Relaxed structures from a DFT study of these cases, among others:
- the reaction Ga* + 3 F* → Ga vacancy + GaF3(g) at a top Ga atom (originally bonded to 5 F) on GaF3(01-12) at its fivefold site
- the etch reaction GaF3(s) + 2 HCl(g) → GaFCl2(g) + 2 HF(g) of bulk GaF3 (R-3c)
- the reaction Ga* + 3 F* + 2 HCl(g) → Ga vacancy + GaFCl2(g) + 2 HF(g) at a top Ga atom (originally bonded to 5 F) on GaF3(01-12) at its fivefold site
- the reaction GaCl2* + F* → Ga vacancy + GaFCl2(g) at a top Ga atom (originally bonded to 5 F) on GaF3(01-12) at its fivefold site
- the reaction GaCl* + F* + HCl(g) → GaCl2* + HF(g) at a top Ga atom (originally bonded to 5 F) on GaF3(01-12) at its fivefold site
- gaseous GaFCl2
- the reaction GaCl* + F* + SiCl4(g) → GaCl2* + SiFCl3(g) at a top Ga atom (originally bonded to 5 F) on GaF3(01-12) at its fivefold site
- the reaction Ga* + 3 F* + 2 SiCl4(g) → Ga vacancy + GaFCl2(g) + 2 SiFCl3(g) at a top Ga atom (originally bonded to 5 F) on GaF3(01-12) at its fivefold site

They can include metastable forms and reference structures, such as a clean host or a free molecule. Learned potentials proposed many of the starting structures, and made any amorphous part.

A slab (Cl2F142Ga48), relaxed in r2SCAN+rVV10 with the first 56 atoms held:
192
Lattice="14.2072 0 0 0.9766 14.1736 0 0 0 30" pbc="T T F"
F 6.819 0.623 6
F 13.922 0.623 6
F 3.511 4.167 6.001
F 10.614 4.166 6
F 7.306 7.71 6
F 14.411 7.71 6
F 3.999 11.253 6
F 11.103 11.253 6
F 2.131 0.551 7.268
F 9.235 0.551 7.268
F 4.355 1.89 7.332
F 11.459 1.89 7.331
F 5.927 4.095 7.269
F 13.031 4.095 7.268
F 1.047 5.433 7.332
F 8.151 5.433 7.331
F 2.62 7.638 7.269
F 9.723 7.638 7.268
F 4.843 8.977 7.332
F 11.947 8.977 7.331
F 6.415 11.182 7.269
F 13.519 11.181 7.269
F 1.536 12.52 7.332
F 8.639 12.52 7.331
Ga 0.254 0.226 7.605
Ga 7.357 0.226 7.605
Ga 4.05 3.77 7.606
Ga 11.153 3.77 7.605
Ga 0.742 7.313 7.606
Ga 7.846 7.313 7.605
Ga 4.538 10.857 7.606
Ga 11.642 10.857 7.605
Ga 3.792 0.278 8.02
Ga 10.896 0.278 8.02
Ga 0.484 3.821 8.02
Ga 7.588 3.821 8.02
Ga 4.28 7.365 8.02
Ga 11.384 7.365 8.02
Ga 0.973 10.908 8.02
Ga 8.076 10.908 8.02
F 7.137 2.047 8.249
F 14.241 2.047 8.249
F 2.252 3.317 8.225
F 9.355 3.317 8.225
F 3.829 5.591 8.25
F 10.933 5.591 8.249
F 6.048 6.86 8.226
F 13.151 6.86 8.225
F 7.626 9.134 8.249
F 14.729 9.134 8.25
F 2.74 10.403 8.226
F 9.844 10.403 8.225
F 4.318 12.678 8.249
F 11.421 12.678 8.249
F 6.536 13.947 8.225
F 13.639 13.947 8.225
F 4.585 3.428 9.451
F 11.678 3.452 9.467
F 1.216 7.027 9.508
F 8.373 6.993 9.465
F 5.066 10.53 9.459
F 12.157 10.537 9.47
F 1.753 14.075 9.46
F 8.856 14.075 9.465
F 3.419 0.874 9.71
F 10.518 0.88 9.708
F 7.227 4.421 9.713
F 14.317 4.415 9.711
F 3.907 7.985 9.697
F 11.041 7.959 9.723
F 7.703 11.506 9.711
F 14.801 11.494 9.713
F 12.868 0.895 10.848
F 2.468 4.407 10.844
F 4.837 5.769 10.833
F 6.262 7.965 10.823
F 2.95 11.506 10.845
F 5.769 0.876 10.86
F 1.023 2.24 10.861
F 8.124 2.241 10.874
F 9.576 4.432 10.865
F 11.925 5.794 10.901
F 8.606 9.326 10.89
F 10.046 11.517 10.861
F 5.292 12.861 10.875
F 12.394 12.875 10.877
F 13.366 7.988 10.959
F 1.499 9.315 10.966
Ga 0.466 0.472 11.208
Ga 7.574 0.466 11.216
Ga 4.276 4.001 11.191
Ga 11.381 4.014 11.221
Ga 8.056 7.551 11.221
Ga 4.748 11.084 11.209
Ga 11.85 11.098 11.222
Ga 0.956 7.541 11.322
Ga 4.52 7.54 11.445
Ga 4.024 0.461 11.476
Ga 11.129 0.477 11.476
Ga 0.726 4.007 11.477
Ga 7.835 4.014 11.484
Ga 11.615 7.564 11.516
Ga 1.199 11.11 11.478
Ga 8.306 11.101 11.481
F 2.213 0.049 11.822
F 9.321 0.053 11.828
F 3.744 2.291 11.832
F 10.835 2.304 11.837
F 6.025 3.585 11.817
F 13.123 3.584 11.835
F 7.531 5.84 11.844
F 2.731 7.053 11.754
F 9.802 7.131 11.821
F 4.249 9.369 11.833
F 6.498 10.678 11.823
F 13.594 10.693 11.836
F 0.895 12.946 11.815
F 8.017 12.93 11.842
F 0.412 5.812 11.859
F 11.308 9.396 11.854
F 0.1 1.132 12.969
F 7.209 1.107 12.985
F 3.917 4.637 12.95
F 11.027 4.652 12.992
F 7.628 8.188 12.99
F 4.379 11.697 12.992
F 11.459 11.74 12.991
F 0.637 8.05 13.144
F 4.56 0.085 13.225
F 11.668 0.135 13.232
F 1.254 3.677 13.242
F 8.394 3.684 13.238
F 5.132 7.199 13.181
F 8.829 10.755 13.244
F 1.766 10.851 13.216
F 12.138 7.261 13.297
F 3.037 8.218 14.013
F 9.967 8.131 14.32
F 2.499 1.048 14.429
F 9.586 1.02 14.448
F 4.924 2.38 14.381
F 11.976 2.455 14.445
F 6.314 4.513 14.423
F 6.727 11.617 14.417
F 13.825 11.708 14.404
F 2.055 13.131 14.412
F 1.685 5.968 14.496
F 8.555 6.016 14.536
F 9.133 13.065 14.463
Ga 4.519 4.159 14.609
F 13.4 4.595 14.57
F 12.39 9.558 14.586
Ga 0.687 0.744 14.658
Ga 7.785 0.689 14.671
Ga 11.59 4.245 14.684
Ga 8.176 7.805 14.695
F 5.269 9.523 14.738
Ga 4.929 11.358 14.696
Ga 12.033 11.367 14.685
Ga 1.404 7.815 14.88
Ga 4.62 7.72 14.985
Ga 4.293 0.679 15.075
Ga 11.396 0.699 15.085
Ga 1.048 4.243 15.104
Ga 8.092 4.199 15.111
Ga 11.712 7.806 15.129
Ga 8.535 11.314 15.09
Ga 1.428 11.418 15.058
F 13.249 0.268 15.344
F 2.899 3.709 15.324
F 4.383 5.845 15.33
F 1.038 9.605 15.317
F 6.143 0.224 15.361
F 0.537 2.391 15.436
F 7.631 2.351 15.447
F 9.936 3.766 15.365
F 11.3 5.914 15.401
F 6.478 7.42 15.428
F 10.383 10.922 15.391
F 3.286 10.971 15.406
F 8.073 9.464 15.468
F 4.816 13.025 15.463
F 11.895 13.032 15.458
Cl 13.791 7.306 16.113
F 1.072 12.036 16.649
F 3.957 1.296 16.665
F 11.051 1.29 16.685
F 7.71 4.755 16.717
Cl 3.204 7.959 16.727
F 11.016 8.3 16.659
F 8.117 11.886 16.68
F 0.822 4.685 16.77

A slab (Cl2F142Ga48), relaxed in r2SCAN+rVV10 with the first 56 atoms held:
192
Lattice="14.2072 0 0 0.9766 14.1736 0 0 0 30" pbc="T T F"
F 6.819 0.623 6
F 13.922 0.623 6
F 3.511 4.167 6.001
F 10.614 4.166 6
F 7.306 7.71 6
F 14.411 7.71 6
F 3.999 11.253 6
F 11.103 11.253 6
F 2.131 0.551 7.268
F 9.235 0.551 7.268
F 4.355 1.89 7.332
F 11.459 1.89 7.331
F 5.927 4.095 7.269
F 13.031 4.095 7.268
F 1.047 5.433 7.332
F 8.151 5.433 7.331
F 2.62 7.638 7.269
F 9.723 7.638 7.268
F 4.843 8.977 7.332
F 11.947 8.977 7.331
F 6.415 11.182 7.269
F 13.519 11.181 7.269
F 1.536 12.52 7.332
F 8.639 12.52 7.331
Ga 0.254 0.226 7.605
Ga 7.357 0.226 7.605
Ga 4.05 3.77 7.606
Ga 11.153 3.77 7.605
Ga 0.742 7.313 7.606
Ga 7.846 7.313 7.605
Ga 4.538 10.857 7.606
Ga 11.642 10.857 7.605
Ga 3.792 0.278 8.02
Ga 10.896 0.278 8.02
Ga 0.484 3.821 8.02
Ga 7.588 3.821 8.02
Ga 4.28 7.365 8.02
Ga 11.384 7.365 8.02
Ga 0.973 10.908 8.02
Ga 8.076 10.908 8.02
F 7.137 2.047 8.249
F 14.241 2.047 8.249
F 2.252 3.317 8.225
F 9.355 3.317 8.225
F 3.829 5.591 8.25
F 10.933 5.591 8.249
F 6.048 6.86 8.226
F 13.151 6.86 8.225
F 7.626 9.134 8.249
F 14.729 9.134 8.25
F 2.74 10.403 8.226
F 9.844 10.403 8.225
F 4.318 12.678 8.249
F 11.421 12.678 8.249
F 6.536 13.947 8.225
F 13.639 13.947 8.225
F 4.579 3.429 9.454
F 11.69 3.431 9.453
F 1.226 7.028 9.51
F 8.341 7.019 9.488
F 5.058 10.535 9.464
F 12.164 10.541 9.465
F 1.75 14.075 9.463
F 8.853 14.073 9.463
F 3.412 0.871 9.712
F 10.515 0.873 9.71
F 7.216 4.418 9.708
F 14.323 4.414 9.714
F 3.922 7.981 9.704
F 11.049 7.983 9.706
F 7.7 11.497 9.714
F 14.801 11.494 9.714
F 9.578 4.409 10.836
F 4.839 5.772 10.841
F 5.759 0.879 10.857
F 12.863 0.887 10.854
F 1.022 2.241 10.872
F 8.122 2.236 10.862
F 2.469 4.41 10.855
F 11.952 5.775 10.853
F 6.271 7.982 10.873
F 13.382 7.982 10.944
F 8.615 9.322 10.944
F 2.941 11.508 10.855
F 10.045 11.514 10.86
F 5.281 12.863 10.89
F 12.386 12.867 10.89
F 1.501 9.317 10.976
Ga 0.462 0.472 11.211
Ga 7.566 0.468 11.211
Ga 4.28 4.005 11.195
Ga 11.384 4.007 11.194
Ga 4.742 11.083 11.217
Ga 11.845 11.088 11.218
Ga 0.965 7.541 11.328
Ga 8.059 7.546 11.289
Ga 4.018 0.467 11.48
Ga 11.121 0.471 11.477
Ga 0.727 4.01 11.483
Ga 7.835 4.01 11.471
Ga 4.529 7.544 11.46
Ga 11.622 7.543 11.474
Ga 1.193 11.111 11.481
Ga 8.3 11.104 11.484
F 9.827 7.041 11.731
F 2.206 0.054 11.831
F 9.311 0.055 11.832
F 3.737 2.297 11.836
F 10.841 2.298 11.831
F 6.023 3.574 11.815
F 13.125 3.582 11.833
F 7.517 5.817 11.844
F 2.737 7.057 11.767
F 4.237 9.373 11.843
F 11.34 9.379 11.831
F 6.489 10.683 11.829
F 13.59 10.696 11.839
F 0.895 12.946 11.825
F 8.004 12.939 11.83
F 0.419 5.814 11.87
F 0.092 1.133 12.975
F 7.196 1.125 12.976
F 11.026 4.643 12.957
F 3.918 4.651 12.957
F 4.344 11.695 13
F 11.436 11.703 13.005
F 7.698 8.11 13.079
F 4.545 0.099 13.236
F 11.651 0.102 13.232
F 8.409 3.675 13.219
F 5.151 7.203 13.193
F 12.187 7.21 13.233
F 0.655 8.06 13.162
F 1.728 10.844 13.236
F 8.824 10.829 13.249
F 1.253 3.691 13.258
F 10.059 8.311 13.896
F 3.072 8.21 14.044
F 2.482 1.049 14.444
F 9.582 1.041 14.445
F 4.909 2.403 14.386
F 12.001 2.414 14.381
F 6.331 4.532 14.4
F 13.762 11.632 14.427
F 6.679 11.679 14.375
F 2.022 13.123 14.436
F 1.616 5.999 14.546
F 8.654 6.024 14.474
F 9.117 13.116 14.47
Ga 4.534 4.186 14.612
Ga 11.591 4.187 14.633
F 13.39 4.571 14.572
Ga 0.673 0.744 14.663
Ga 7.772 0.742 14.667
Ga 4.894 11.382 14.708
Ga 11.961 11.379 14.717
Ga 8.423 7.836 14.824
F 12.218 9.541 14.801
F 5.264 9.56 14.813
Ga 1.416 7.83 14.901
Ga 4.706 7.728 15.003
Ga 11.515 7.74 14.982
Ga 4.284 0.697 15.083
Ga 11.387 0.7 15.075
Ga 1.035 4.237 15.122
Ga 8.12 4.249 15.073
Ga 1.388 11.406 15.067
Ga 8.466 11.386 15.079
F 9.951 3.72 15.336
F 2.898 3.759 15.332
F 11.267 5.865 15.319
F 6.133 0.264 15.365
F 13.239 0.26 15.352
F 7.628 2.398 15.441
F 4.431 5.86 15.359
F 6.569 7.462 15.432
F 8.068 9.549 15.406
F 1.006 9.583 15.356
F 3.247 10.987 15.418
F 0.533 2.389 15.456
F 10.314 11.005 15.465
F 4.788 13.047 15.483
F 11.882 13.051 15.481
Cl 13.552 7.372 16.079
F 9.959 7.808 16.14
F 3.956 1.332 16.67
F 11.073 1.339 16.664
F 7.756 4.806 16.681
Cl 3.165 7.931 16.723
F 0.997 11.993 16.661
F 8.014 11.953 16.666
F 0.776 4.72 16.773
